Relaxed surfaces of LaInBi2 (P21/m)

Miller indices refer to the conventional cell with roughly a = 4.7 Å, b = 4.5 Å, c = 12.3 Å, beta = 99.6°. A slab's termination, or an adsorbate's site, needn't be the most stable one. Unless it was free, the lattice is the bulk crystal's, which may come from another functional.

A (11-2) slab (16 Bi, 8 In and 8 La atoms), relaxed in r2SCAN:
32
Lattice="6.5179 0 0 -1.2153 13.035 0 0 0 25.569" pbc="T T F"
Bi 1.658 3.245 8.2
Bi 0.331 8.444 8.162
La 3.618 9.303 8.234
In -0.399 5.578 8.327
Bi 2.117 12.373 8.304
Bi 5.254 12.351 8.318
In 3.096 5.811 8.569
La 4.95 2.381 8.811
La 0.443 10.615 10.864
Bi 0.032 0.579 11.242
In 2.3 7.084 11.163
In -0.641 7.457 11.243
Bi 3.324 0.556 11.264
Bi 5.039 4.609 11.322
Bi 3.672 9.766 11.403
La 1.761 3.646 11.602
La 3.821 11.927 13.967
Bi 1.909 5.807 14.166
Bi 0.543 10.964 14.247
Bi 0.247 1.959 14.327
Bi 3.472 1.982 14.305
In -0.295 8.115 14.326
In 3.281 8.489 14.406
La 5.139 4.958 14.705
La 1.847 0.157 16.758
In 2.486 9.762 17
In -0.537 9.995 17.242
Bi 0.328 3.221 17.251
Bi 3.465 3.2 17.265
La 1.964 6.27 17.334
Bi 5.25 7.129 17.407
Bi 3.924 12.328 17.369

A (001) slab (4 Bi, 2 In and 2 La atoms), relaxed in r2SCAN with the first 4 atoms held:
8
Lattice="4.5091 0 0 0 4.7065 0 0 0 25.4729" pbc="T T F"
Bi 1.127 3.528 10.389
La 3.382 1.187 11.388
Bi 1.127 1.17 14.039
Bi 3.382 3.536 14.003
In 1.127 1.174 7.952
In 3.382 3.527 7.968
La 1.127 3.528 16.688
Bi 3.382 1.175 17.391

A (110) slab (16 Bi, 8 In and 8 La atoms), relaxed in r2SCAN with the first 12 atoms held:
32
Lattice="6.5179 0 0 -1.4944 12.0894 0 0 0 27.9626" pbc="T T F"
In 5.725 5.668 12.232
Bi -1.429 11.915 12.362
Bi 1.839 11.878 12.367
In 2.697 6.036 12.498
Bi 0.273 8.097 13.55
La 3.541 9.089 13.677
La 1.762 2.229 14.286
Bi 5.029 3.221 14.413
In 2.606 5.282 15.465
Bi -1.28 11.493 15.6
Bi 1.969 11.529 15.595
In -0.423 5.65 15.731
Bi 4.76 3.872 7.895
La 1.548 2.93 8.111
In 2.414 5.942 9.064
Bi 0.066 0.077 9.204
Bi 3.135 0.112 9.151
In -0.667 6.2 9.292
Bi 3.42 8.44 10.263
La 0.179 9.402 10.493
La 4.896 2.578 11.033
Bi 1.651 3.568 11.245
Bi 3.651 7.75 16.718
La 0.407 8.74 16.93
La 5.124 1.917 17.47
Bi 1.883 2.879 17.699
In -0.548 5.119 18.67
Bi -1.281 11.241 18.759
Bi 2.168 11.207 18.812
In 2.888 5.376 18.898
La 3.755 8.388 19.851
Bi 0.543 7.446 20.068

A (11-1) slab (32 Bi, 16 In and 16 La atoms), relaxed in r2SCAN:
64
Lattice="12.2905 0 0 -2.0195 12.8783 0 0 0 28.5303" pbc="T T F"
Bi 10.57 9.655 8.081
Bi 10.025 12.667 8.093
Bi 1.614 11.678 8.735
Bi 2.693 5.266 8.776
La 2.317 1.839 9.2
La 1.302 8.345 9.201
In 4.596 7.663 9.422
In 5.605 1.132 9.454
In 5.303 4.159 9.721
In 4.288 10.672 9.72
Bi 8.518 1.007 9.924
Bi 7.485 7.395 9.939
La 7.918 10.755 9.955
La 8.801 4.305 10.151
Bi -0.334 3.13 10.857
Bi -0.83 6.316 10.877
Bi -1.294 9.556 11.118
Bi -1.792 12.794 11.12
Bi 3.813 2.052 12.118
Bi 2.802 8.498 12.119
La 2.294 5.129 12.151
La 1.296 11.567 12.182
In 5.768 5.219 12.493
In 4.796 11.615 12.506
In 6.708 1.7 12.677
In 5.692 8.177 12.701
La 9.969 1.112 13.075
La 8.962 7.563 13.069
Bi 7.526 10.663 13.299
Bi 8.49 4.224 13.359
Bi 0.23 3.168 14.073
Bi -0.297 6.313 14.097
Bi -0.713 9.599 14.433
Bi -1.24 12.744 14.457
Bi 3.754 5.248 15.231
Bi 2.791 11.688 15.171
La 3.331 1.922 15.455
La 2.319 8.349 15.461
In 5.589 7.735 15.83
In 6.592 1.334 15.853
In 6.484 4.297 16.024
In 5.513 10.692 16.038
La 9.985 4.345 16.348
Bi 9.487 0.981 16.412
Bi 8.478 7.414 16.411
La 8.987 10.783 16.379
Bi 0.782 3.118 17.41
Bi 0.284 6.355 17.412
Bi -0.18 9.596 17.653
Bi -0.676 12.782 17.673
La 2.48 11.607 18.379
Bi 4.782 2.027 18.606
La 3.363 5.156 18.575
Bi 3.796 8.517 18.591
In 6.993 5.24 18.81
In 5.978 11.753 18.81
In 7.695 1.901 19.076
In 6.684 8.249 19.108
La 10.983 1.194 19.33
La 9.979 7.567 19.33
Bi 9.667 4.234 19.796
Bi 8.587 10.645 19.754
Bi 1.255 3.245 20.437
Bi 0.711 6.257 20.449
